Relaxed structures from a DFT study of interstitial N at the metastable form of the coincidence interface of tetragonal MoSi2(110) with O-terminated α-quartz SiO2(0001)

They can include metastable forms and reference structures, such as a clean host or a free molecule. Learned potentials proposed many of the starting structures, and made any amorphous part.

A slab (Mo47NO84Si129, net moment 3.6 μB), relaxed in r2SCAN with the first 48 atoms held:
261
Lattice="13.5521 0 0 6.7438 11.755 0 0 0 35.91" pbc="T T F"
Si 11.629 4.915 14.984
Si 16.412 6.561 15.229
Si 6.897 3.696 15.343
Si 12.889 10.057 15.307
Si 10.749 0.169 15.443
Si 2.037 1.526 15.464
O 11.441 3.391 15.498
Si 7.869 8.209 15.552
O 16.243 5.187 16.089
O 13.506 8.804 16.125
O 2.252 0.127 16.235
O 16.265 7.817 16.206
O 7.321 2.45 16.288
O 6.627 4.956 16.338
O 11.479 5.898 16.261
O 17.121 10.687 16.451
O 12.354 11.065 16.483
O 11.217 1.247 16.599
O 8.364 7.029 16.608
O 7.086 9.258 16.568
O 1.825 2.641 16.655
Si 11.406 2.902 17.094
Si 16.162 5.183 17.779
Si 13.852 8.949 17.808
Si 11.579 5.293 17.901
Si 15.999 10.393 17.863
Si 7.041 2.45 17.971
Si 7.023 5.032 18.02
Si 9.335 6.453 18.048
Si 6.999 10.368 17.986
Si 11.564 10.442 18.001
Si 2.583 2.683 18.193
Mo 13.804 3.891 18.23
Mo 16.165 7.792 18.203
Mo 9.335 11.605 18.162
Mo 18.325 11.553 18.248
Mo 4.813 3.811 18.348
Mo 9.316 3.824 18.268
Si 13.864 6.447 18.31
Mo 7.016 7.773 18.266
Mo 11.55 7.816 18.341
Mo 13.792 11.643 18.301
Si 9.194 1.23 18.445
Si 4.851 1.255 18.372
Si 4.839 6.353 18.38
Si 9.421 9.106 18.389
Si 18.327 9.046 18.489
Si 13.203 1.589 18.633
O 3.882 2.498 6.5
O 10.236 9.238 6.722
O 4.846 1.262 6.787
O 8.736 5.081 6.782
O 5.329 7.553 6.795
O 12.908 1.065 6.859
O 15.031 11.205 6.994
O 15.057 5.229 7.103
O 7.736 10.997 7.831
Si 4.484 2.3 7.989
O 8.231 6.041 7.98
O 17.543 9.39 7.968
Si 13.521 0.511 8.24
Si 9.96 9.831 8.201
O 15.643 4.261 8.251
Si 9.052 4.679 8.316
Si 5.044 8.121 8.28
O 9.098 11.272 8.27
O 16.186 9.049 8.381
Si 15.354 10.522 8.403
O 5.636 3.254 8.568
Si 14.59 5.441 8.642
O 10.538 4.723 8.889
O 6.377 8.696 8.983
O 9.105 8.715 9.006
O 11.326 10.263 8.961
O 12.278 0.007 9.149
O 14.403 1.548 9.116
O 8.25 3.499 9.057
O 13.102 5.116 9.103
O 3.602 1.773 9.211
O 14.004 10.098 9.203
O 4.312 7.109 9.308
O 16.297 11.525 9.265
O 15.156 6.665 9.515
Si 6.762 3.431 9.706
Si 7.731 8.614 9.849
Si 11.732 4.974 9.938
Si 2.191 1.687 9.991
Si 12.585 10.152 9.962
Si 17.696 11.65 10.051
Si 16.591 6.887 10.26
O 6.505 4.809 10.509
O 7.721 7.205 10.641
O 6.72 2.172 10.708
O 2.066 3.1 10.77
O 11.421 6.329 10.763
O 12.42 8.806 10.841
O 10.794 1.248 10.925
O 11.859 3.713 10.942
O 7.771 9.835 10.922
O 17.89 10.365 11.033
O 12.563 11.433 10.961
O 2.282 0.479 11.074
O 3.32 5.497 11.05
O 16.436 8.123 11.303
Si 7.166 5.937 11.452
Si 6.375 0.979 11.726
Si 11.922 7.546 11.701
Si 11.227 2.505 11.811
Si 2.563 4.262 11.754
Si 8.367 10.994 11.862
Si 17.18 9.344 12.06
O 8.472 5.296 12.172
O 14.734 4.816 12.391
O 7.762 0.604 12.496
O 6.015 6.389 12.494
O 9.907 3.071 12.575
O 13.176 7.022 12.581
O 10.684 8.015 12.656
O 7.104 11.533 12.725
O 5.236 1.489 12.77
O 3.618 3.656 12.812
O 9.53 10.407 12.838
O 12.354 1.989 12.863
O 16.081 10.186 12.913
O 18.323 8.71 13.034
Si 9.235 4.379 13.247
Si 14.056 5.914 13.349
Si 5.429 7.357 13.639
Si 15.216 11.385 13.56
Si 13.136 0.826 13.657
Si 4.445 2.578 13.665
Si 10.252 9.216 13.651
O 10.439 5.234 13.93
O 15.244 6.667 14.124
O 13.087 5.095 14.349
O 8.138 3.957 14.356
O 11.607 9.699 14.395
O 9.471 0.506 14.526
O 4.319 6.571 14.508
O 14.038 10.761 14.459
O 18.806 11.71 14.535
O 14.227 1.551 14.611
O 3.371 1.828 14.618
O 5.531 3.379 14.558
O 6.722 7.721 14.56
O 9.173 8.722 14.78
Mo 1.44 1.857 20.423
Si 8.219 3.175 20.432
Si 10.451 4.474 20.376
Si 14.953 4.502 20.421
Si 14.995 7.12 20.446
Si 12.708 8.432 20.44
Si 8.192 11.012 20.415
Si 12.716 10.994 20.433
Si 17.191 11.008 20.422
Si 3.674 0.538 20.471
Si 8.177 0.524 20.538
Mo 10.477 1.844 20.522
Mo 5.934 1.859 20.543
Si 3.691 3.2 20.49
Si 12.69 3.277 20.454
Si 5.945 4.451 20.455
Mo 3.677 5.806 20.536
Mo 8.198 5.799 20.467
Mo 12.717 5.816 20.491
Si 5.954 7.089 20.499
Si 10.466 7.107 20.464
Si 8.158 8.385 20.457
Si 17.175 8.395 20.544
Mo 5.94 9.706 20.54
Mo 14.97 9.703 20.549
Si 12.709 0.453 20.603
Mo 10.432 9.723 20.55
Si 4.828 1.219 22.717
Si 9.359 1.224 22.723
Si 13.861 1.234 22.746
Si 2.538 2.524 22.719
Si 7.075 2.517 22.75
Mo 4.81 3.822 22.749
Mo 9.341 3.822 22.742
Mo 13.842 3.823 22.731
Si 7.081 5.136 22.708
Si 11.587 5.147 22.719
Si 16.099 5.138 22.749
Si 4.794 6.428 22.73
Si 9.306 6.428 22.689
Si 13.821 6.45 22.714
Mo 11.581 7.754 22.741
Si 9.319 9.059 22.719
Si 13.848 9.069 22.748
Si 18.362 9.055 22.741
Mo 9.288 11.688 22.746
Si 11.583 2.525 22.777
Mo 7.057 7.742 22.755
Mo 16.094 7.746 22.774
Si 7.058 10.346 22.758
Si 11.579 10.362 22.756
Si 16.073 10.352 22.757
Mo 13.832 11.67 22.786
Mo 18.339 11.667 22.784
Si 10.451 7.111 24.918
Si 3.667 0.539 24.959
Si 12.699 0.544 25.04
Mo 1.425 1.876 24.997
Mo 5.934 1.873 25.006
Si 3.686 3.174 25.035
Si 8.229 3.195 24.981
Si 5.92 4.452 24.989
Si 10.46 4.502 25.028
Si 14.961 4.495 25.017
Mo 3.688 5.763 24.987
Mo 8.192 5.784 24.975
Mo 12.707 5.815 24.992
Si 5.947 7.072 25.019
Si 14.987 7.13 24.986
Si 8.184 8.371 25.01
Si 17.236 8.41 24.988
Mo 5.934 9.689 24.988
Mo 10.424 9.711 24.964
Si 8.17 11.002 25.014
Si 8.209 0.578 25.057
Mo 10.478 1.884 25.072
Si 12.709 3.209 25.084
Si 12.723 8.447 25.059
Mo 14.957 9.726 25.069
Si 12.712 11.011 25.059
Si 17.221 11.005 25.069
Mo 16.152 7.762 27.147
Si 4.731 1.098 27.185
Si 13.782 1.407 27.16
Si 2.571 2.333 27.24
Si 7.12 2.579 27.165
Mo 9.355 3.878 27.207
Mo 13.887 3.927 27.243
Si 7.006 5.051 27.182
Si 9.422 6.463 27.162
Si 13.921 6.516 27.156
Mo 7.096 7.618 27.226
Mo 11.572 7.77 27.152
Si 9.357 9.019 27.247
Si 18.419 8.995 27.241
Si 7.056 10.113 27.23
Mo 9.218 11.594 27.191
Mo 7.026 0.012 27.262
Mo 4.793 3.738 27.277
Si 16.155 5.314 27.268
Si 4.788 6.412 27.272
Si 11.485 10.339 27.271
Mo 18.376 11.653 27.251
Si 11.663 5.21 27.407
Si 9.37 1.232 27.47
Mo 11.536 2.58 27.509
Si 16.087 10.42 27.483
Mo 13.795 9.131 27.719
N 15.59 9.246 28.728
Si 7.128 11.7 28.923
Si 5.925 1.868 29.034
Si 2.489 3.797 28.977
Si 8.153 5.867 29.022
Si 12.763 7.042 29.228
Si 15.285 7.705 29.548

A slab (Mo47NO84Si129, net moment 3.6 μB), relaxed in r2SCAN with the first 48 atoms held:
261
Lattice="13.5521 0 0 6.7438 11.755 0 0 0 35.91" pbc="T T F"
Si 11.629 4.915 14.984
Si 16.412 6.561 15.229
Si 6.897 3.696 15.343
Si 12.889 10.057 15.307
Si 10.749 0.169 15.443
Si 2.037 1.526 15.464
O 11.441 3.391 15.498
Si 7.869 8.209 15.552
O 16.243 5.187 16.089
O 13.506 8.804 16.125
O 2.252 0.127 16.235
O 16.265 7.817 16.206
O 7.321 2.45 16.288
O 6.627 4.956 16.338
O 11.479 5.898 16.261
O 17.121 10.687 16.451
O 12.354 11.065 16.483
O 11.217 1.247 16.599
O 8.364 7.029 16.608
O 7.086 9.258 16.568
O 1.825 2.641 16.655
Si 11.406 2.902 17.094
Si 16.162 5.183 17.779
Si 13.852 8.949 17.808
Si 11.579 5.293 17.901
Si 15.999 10.393 17.863
Si 7.041 2.45 17.971
Si 7.023 5.032 18.02
Si 9.335 6.453 18.048
Si 6.999 10.368 17.986
Si 11.564 10.442 18.001
Si 2.583 2.683 18.193
Mo 13.804 3.891 18.23
Mo 16.165 7.792 18.203
Mo 9.335 11.605 18.162
Mo 18.325 11.553 18.248
Mo 4.813 3.811 18.348
Mo 9.316 3.824 18.268
Si 13.864 6.447 18.31
Mo 7.016 7.773 18.266
Mo 11.55 7.816 18.341
Mo 13.792 11.643 18.301
Si 9.194 1.23 18.445
Si 4.851 1.255 18.372
Si 4.839 6.353 18.38
Si 9.421 9.106 18.389
Si 18.327 9.046 18.489
Si 13.203 1.589 18.633
O 3.882 2.5 6.499
O 10.236 9.239 6.722
O 4.846 1.264 6.786
O 8.736 5.082 6.783
O 5.329 7.554 6.796
O 12.909 1.065 6.859
O 15.033 11.204 6.993
O 15.058 5.228 7.105
O 7.735 10.996 7.832
Si 4.483 2.301 7.989
O 8.23 6.04 7.982
O 17.543 9.39 7.97
Si 13.52 0.511 8.241
Si 9.96 9.832 8.201
O 15.644 4.261 8.253
Si 9.052 4.678 8.317
Si 5.044 8.121 8.28
O 9.098 11.272 8.27
O 16.186 9.049 8.382
Si 15.354 10.522 8.403
O 5.635 3.255 8.569
Si 14.59 5.44 8.642
O 10.538 4.721 8.89
O 6.377 8.695 8.985
O 9.105 8.715 9.006
O 11.325 10.264 8.961
O 12.277 0.007 9.148
O 14.402 1.548 9.117
O 8.249 3.497 9.056
O 13.102 5.115 9.102
O 3.601 1.773 9.21
O 14.003 10.098 9.202
O 4.312 7.108 9.309
O 16.296 11.525 9.265
O 15.155 6.665 9.516
Si 6.761 3.431 9.706
Si 7.731 8.614 9.85
Si 11.732 4.973 9.938
Si 2.191 1.686 9.991
Si 12.585 10.152 9.962
Si 17.695 11.65 10.051
Si 16.591 6.887 10.261
O 6.505 4.808 10.51
O 7.722 7.204 10.641
O 6.72 2.171 10.708
O 2.066 3.1 10.77
O 11.421 6.328 10.763
O 12.42 8.805 10.841
O 10.793 1.249 10.925
O 11.859 3.713 10.942
O 7.772 9.834 10.923
O 17.889 10.365 11.034
O 12.563 11.432 10.962
O 2.283 0.479 11.075
O 3.32 5.498 11.051
O 16.436 8.123 11.303
Si 7.167 5.937 11.452
Si 6.375 0.978 11.726
Si 11.922 7.546 11.7
Si 11.227 2.505 11.811
Si 2.563 4.261 11.754
Si 8.367 10.994 11.862
Si 17.18 9.344 12.06
O 8.473 5.297 12.174
O 14.733 4.815 12.391
O 7.763 0.604 12.496
O 6.015 6.389 12.494
O 9.907 3.071 12.575
O 13.176 7.022 12.58
O 10.684 8.015 12.655
O 7.104 11.533 12.725
O 5.236 1.489 12.77
O 3.618 3.656 12.812
O 9.53 10.407 12.838
O 12.353 1.989 12.863
O 16.08 10.186 12.913
O 18.323 8.71 13.034
Si 9.235 4.379 13.247
Si 14.056 5.914 13.349
Si 5.429 7.357 13.64
Si 15.216 11.385 13.561
Si 13.137 0.826 13.657
Si 4.445 2.578 13.665
Si 10.252 9.216 13.65
O 10.44 5.234 13.93
O 15.244 6.667 14.124
O 13.087 5.095 14.349
O 8.139 3.957 14.356
O 11.607 9.698 14.395
O 9.471 0.506 14.526
O 4.319 6.57 14.508
O 14.037 10.762 14.459
O 18.806 11.71 14.536
O 14.227 1.552 14.611
O 3.372 1.828 14.619
O 5.531 3.379 14.558
O 6.721 7.722 14.56
O 9.173 8.721 14.779
Mo 1.44 1.855 20.421
Si 8.218 3.175 20.437
Si 12.688 3.277 20.45
Si 10.448 4.473 20.381
Si 14.952 4.5 20.418
Si 14.995 7.119 20.444
Si 12.707 8.432 20.436
Si 8.194 11.011 20.42
Si 12.713 10.995 20.431
Si 17.191 11.008 20.418
Si 3.675 0.538 20.476
Si 8.175 0.527 20.537
Mo 10.477 1.845 20.518
Mo 5.933 1.861 20.548
Si 3.693 3.2 20.492
Si 5.949 4.451 20.451
Mo 3.68 5.801 20.534
Mo 8.2 5.8 20.47
Mo 12.715 5.816 20.489
Si 5.955 7.088 20.501
Si 10.464 7.106 20.465
Si 8.159 8.385 20.46
Si 17.176 8.394 20.545
Mo 5.941 9.704 20.541
Mo 14.969 9.706 20.542
Si 12.71 0.45 20.598
Mo 10.431 9.722 20.553
Si 4.827 1.217 22.735
Si 9.356 1.227 22.718
Si 13.856 1.228 22.737
Si 2.534 2.517 22.708
Mo 4.816 3.821 22.747
Mo 9.339 3.818 22.744
Mo 13.84 3.82 22.72
Si 7.081 5.135 22.712
Si 11.586 5.147 22.724
Si 16.095 5.137 22.735
Si 4.795 6.429 22.731
Si 9.304 6.427 22.708
Si 13.823 6.45 22.713
Mo 11.582 7.756 22.737
Si 9.32 9.058 22.727
Si 13.844 9.068 22.725
Si 18.363 9.053 22.742
Si 16.077 10.352 22.745
Si 7.075 2.524 22.771
Si 11.581 2.524 22.77
Mo 7.056 7.746 22.758
Mo 16.094 7.739 22.766
Si 7.058 10.343 22.768
Si 11.578 10.363 22.763
Mo 9.291 11.682 22.755
Mo 13.824 11.68 22.785
Mo 18.341 11.664 22.775
Si 10.462 7.117 24.913
Si 3.674 0.547 25.008
Si 12.699 0.536 25.034
Si 8.208 0.592 25.029
Mo 1.41 1.867 24.976
Mo 5.926 1.892 25.048
Si 3.659 3.173 24.952
Si 8.201 3.212 25.037
Si 5.952 4.479 25.018
Si 10.453 4.494 25.024
Si 14.952 4.49 25.006
Mo 3.668 5.782 24.969
Mo 8.212 5.802 24.962
Mo 12.708 5.81 24.983
Si 5.959 7.062 25.021
Si 14.969 7.134 25.008
Si 8.182 8.367 25.027
Si 17.234 8.409 24.986
Mo 5.935 9.681 25.005
Mo 10.429 9.708 24.983
Mo 14.968 9.719 24.999
Si 8.174 11.002 25.029
Si 12.709 11.009 25.048
Si 17.214 11.009 25.043
Mo 10.477 1.88 25.064
Si 12.703 3.203 25.067
Si 12.736 8.434 25.05
Mo 4.693 3.852 27.128
Si 9.422 6.439 27.119
Si 13.785 1.379 27.154
Si 2.578 2.356 27.165
Mo 9.352 3.888 27.195
Mo 13.876 3.89 27.215
Si 16.109 5.305 27.244
Si 4.766 6.455 27.207
Mo 11.582 7.782 27.184
Mo 16.12 7.795 27.177
Mo 9.228 11.603 27.207
Mo 13.821 11.656 27.195
Mo 18.369 11.653 27.243
Si 4.791 1.112 27.322
Si 11.65 5.173 27.34
Si 13.891 6.464 27.261
Mo 7.081 7.568 27.271
Si 9.369 9.029 27.258
Si 18.376 8.997 27.273
Si 7.058 10.078 27.252
Si 11.513 10.356 27.297
Si 16.061 10.391 27.255
Si 7.152 2.419 27.392
Si 9.364 1.207 27.473
Mo 11.524 2.552 27.492
Si 6.956 4.911 27.517
Mo 13.811 9.101 27.679
N 6.223 3.492 28.578
Si 7.076 11.68 28.927
Si 2.601 3.786 28.996
Si 8.227 6.06 29.085
Si 4.856 2.558 29.315
Si 12.737 7.191 29.325
Si 14.977 7.713 29.406

A slab (Mo47NO84Si129, net moment 3.6 μB), relaxed in r2SCAN with the first 48 atoms held:
261
Lattice="13.5521 0 0 6.7438 11.755 0 0 0 35.91" pbc="T T F"
Si 11.629 4.915 14.984
Si 16.412 6.561 15.229
Si 6.897 3.696 15.343
Si 12.889 10.057 15.307
Si 10.749 0.169 15.443
Si 2.037 1.526 15.464
O 11.441 3.391 15.498
Si 7.869 8.209 15.552
O 16.243 5.187 16.089
O 13.506 8.804 16.125
O 2.252 0.127 16.235
O 16.265 7.817 16.206
O 7.321 2.45 16.288
O 6.627 4.956 16.338
O 11.479 5.898 16.261
O 17.121 10.687 16.451
O 12.354 11.065 16.483
O 11.217 1.247 16.599
O 8.364 7.029 16.608
O 7.086 9.258 16.568
O 1.825 2.641 16.655
Si 11.406 2.902 17.094
Si 16.162 5.183 17.779
Si 13.852 8.949 17.808
Si 11.579 5.293 17.901
Si 15.999 10.393 17.863
Si 7.041 2.45 17.971
Si 7.023 5.032 18.02
Si 9.335 6.453 18.048
Si 6.999 10.368 17.986
Si 11.564 10.442 18.001
Si 2.583 2.683 18.193
Mo 13.804 3.891 18.23
Mo 16.165 7.792 18.203
Mo 9.335 11.605 18.162
Mo 18.325 11.553 18.248
Mo 4.813 3.811 18.348
Mo 9.316 3.824 18.268
Si 13.864 6.447 18.31
Mo 7.016 7.773 18.266
Mo 11.55 7.816 18.341
Mo 13.792 11.643 18.301
Si 9.194 1.23 18.445
Si 4.851 1.255 18.372
Si 4.839 6.353 18.38
Si 9.421 9.106 18.389
Si 18.327 9.046 18.489
Si 13.203 1.589 18.633
O 3.876 2.509 6.5
O 10.236 9.24 6.722
O 4.84 1.272 6.782
O 8.734 5.083 6.78
O 5.328 7.555 6.796
O 12.906 1.07 6.861
O 15.031 11.206 6.994
O 15.058 5.227 7.105
O 7.734 11 7.83
Si 4.481 2.307 7.988
O 8.227 6.042 7.977
O 17.541 9.392 7.968
Si 13.52 0.514 8.241
Si 9.959 9.834 8.201
O 15.642 4.261 8.255
Si 9.05 4.683 8.315
Si 5.043 8.124 8.28
O 9.097 11.274 8.269
O 16.185 9.051 8.383
Si 15.353 10.525 8.404
O 5.635 3.258 8.567
Si 14.589 5.442 8.643
O 10.536 4.729 8.887
O 6.376 8.699 8.983
O 9.104 8.717 9.006
O 11.324 10.267 8.962
O 14.403 1.55 9.118
O 8.249 3.502 9.057
O 13.101 5.118 9.102
O 12.277 0.01 9.15
O 3.601 1.775 9.211
O 14.002 10.102 9.203
O 4.311 7.111 9.309
O 16.296 11.527 9.265
O 15.155 6.667 9.515
Si 6.761 3.431 9.705
Si 7.73 8.614 9.849
Si 11.731 4.974 9.937
Si 2.191 1.686 9.992
Si 12.583 10.153 9.962
Si 17.695 11.65 10.052
Si 16.59 6.887 10.261
O 6.503 4.806 10.514
O 7.72 7.202 10.636
O 6.72 2.168 10.702
O 2.067 3.097 10.775
O 11.42 6.326 10.768
O 12.418 8.803 10.837
O 10.792 1.244 10.931
O 11.857 3.71 10.936
O 7.77 9.832 10.926
O 3.32 5.496 11.048
O 17.889 10.361 11.03
O 12.561 11.43 10.966
O 2.284 0.476 11.071
O 16.435 8.121 11.306
Si 7.165 5.938 11.452
Si 6.373 0.98 11.725
Si 11.92 7.547 11.701
Si 11.225 2.506 11.811
Si 2.561 4.263 11.755
Si 8.366 10.994 11.862
Si 17.179 9.344 12.06
O 8.471 5.3 12.175
O 14.73 4.82 12.385
O 7.759 0.608 12.499
O 6.013 6.393 12.492
O 9.906 3.073 12.573
O 13.174 7.027 12.584
O 10.681 8.018 12.654
O 7.102 11.537 12.721
O 5.232 1.496 12.764
O 3.613 3.663 12.819
O 9.527 10.41 12.842
O 12.353 1.994 12.865
O 16.079 10.19 12.91
O 18.321 8.713 13.036
Si 9.235 4.381 13.247
Si 14.055 5.916 13.348
Si 5.428 7.359 13.64
Si 15.215 11.387 13.56
Si 13.136 0.829 13.656
Si 4.443 2.581 13.666
Si 10.251 9.218 13.651
O 10.439 5.234 13.931
O 15.244 6.666 14.123
O 13.086 5.095 14.348
O 8.138 3.957 14.356
O 11.606 9.699 14.394
O 9.471 0.506 14.527
O 4.319 6.571 14.508
O 14.038 10.761 14.459
O 18.806 11.711 14.534
O 14.227 1.552 14.611
O 3.372 1.828 14.619
O 5.531 3.379 14.558
O 6.722 7.722 14.559
O 9.174 8.721 14.78
Mo 1.443 1.857 20.425
Si 8.217 3.175 20.43
Si 10.452 4.475 20.375
Si 14.955 4.502 20.424
Si 14.996 7.119 20.447
Si 12.707 8.431 20.44
Si 8.196 11.012 20.417
Si 12.714 10.993 20.432
Si 17.192 11.009 20.418
Si 3.675 0.538 20.474
Si 8.175 0.524 20.535
Mo 10.477 1.848 20.518
Mo 5.931 1.86 20.546
Si 3.692 3.2 20.492
Si 12.693 3.279 20.451
Si 5.944 4.451 20.455
Mo 3.678 5.804 20.539
Mo 8.198 5.799 20.467
Mo 12.718 5.816 20.493
Si 5.953 7.088 20.497
Si 10.467 7.107 20.463
Si 8.158 8.386 20.455
Si 17.174 8.394 20.547
Mo 5.942 9.704 20.541
Mo 14.969 9.703 20.545
Si 12.714 0.452 20.599
Mo 10.432 9.722 20.552
Si 4.83 1.215 22.729
Si 9.36 1.221 22.713
Si 13.867 1.237 22.744
Si 2.544 2.524 22.723
Mo 9.336 3.824 22.738
Mo 13.848 3.826 22.73
Si 7.078 5.135 22.712
Si 11.59 5.148 22.726
Si 4.789 6.43 22.73
Si 9.311 6.429 22.683
Si 13.823 6.451 22.72
Mo 11.579 7.751 22.747
Si 9.323 9.059 22.721
Si 13.843 9.064 22.733
Si 18.361 9.06 22.742
Si 16.076 10.351 22.745
Si 7.07 2.515 22.751
Si 11.586 2.527 22.764
Mo 4.809 3.826 22.758
Si 16.101 5.141 22.756
Mo 7.059 7.742 22.751
Mo 16.095 7.739 22.782
Si 7.06 10.349 22.76
Si 11.581 10.357 22.764
Mo 9.294 11.685 22.753
Mo 13.827 11.668 22.783
Mo 18.343 11.67 22.768
Si 10.441 7.104 24.947
Si 3.68 0.534 24.985
Si 8.211 0.571 25.032
Si 12.709 0.551 25.022
Mo 1.435 1.884 24.994
Mo 5.946 1.857 25.019
Mo 10.488 1.876 25.044
Si 3.696 3.176 25.046
Si 8.229 3.161 24.973
Si 5.904 4.451 24.996
Si 10.458 4.491 25.005
Si 14.964 4.497 25.014
Mo 3.689 5.787 25.025
Mo 8.186 5.783 24.978
Mo 12.7 5.809 24.991
Si 5.93 7.096 24.984
Si 14.967 7.138 25.027
Si 8.187 8.389 24.986
Si 17.228 8.418 25.002
Mo 5.927 9.711 24.983
Mo 10.428 9.698 24.979
Mo 14.964 9.72 25.018
Si 8.177 11.009 25.021
Si 17.217 11.013 25.045
Si 12.698 3.202 25.076
Si 12.721 8.421 25.07
Si 12.707 10.994 25.066
Si 13.805 1.397 27.137
Si 7.156 4.87 27.068
Mo 7.049 7.693 27.127
Si 2.621 2.345 27.232
Mo 9.386 3.829 27.151
Mo 13.875 3.913 27.215
Si 9.285 6.416 27.239
Mo 11.537 7.759 27.209
Mo 16.11 7.797 27.196
Si 7.054 10.146 27.239
Mo 9.224 11.606 27.206
Mo 18.378 11.675 27.235
Si 4.745 1.123 27.259
Si 7.144 2.481 27.272
Mo 4.821 3.715 27.253
Si 11.617 5.161 27.332
Si 16.145 5.301 27.311
Si 13.884 6.469 27.279
Si 4.718 6.598 27.263
Si 9.306 9.01 27.253
Si 18.378 9.062 27.278
Si 11.462 10.335 27.305
Si 16.052 10.396 27.277
Mo 13.804 11.689 27.251
Si 9.383 1.219 27.4
Mo 11.567 2.552 27.534
Mo 13.774 9.105 27.65
N 6.122 5.862 28.143
Si 7.098 11.736 28.932
Si 2.431 3.764 29.001
Si 5.921 1.808 29.143
Si 7.572 6.233 29.251
Si 12.726 7.213 29.326
Si 14.945 7.801 29.44
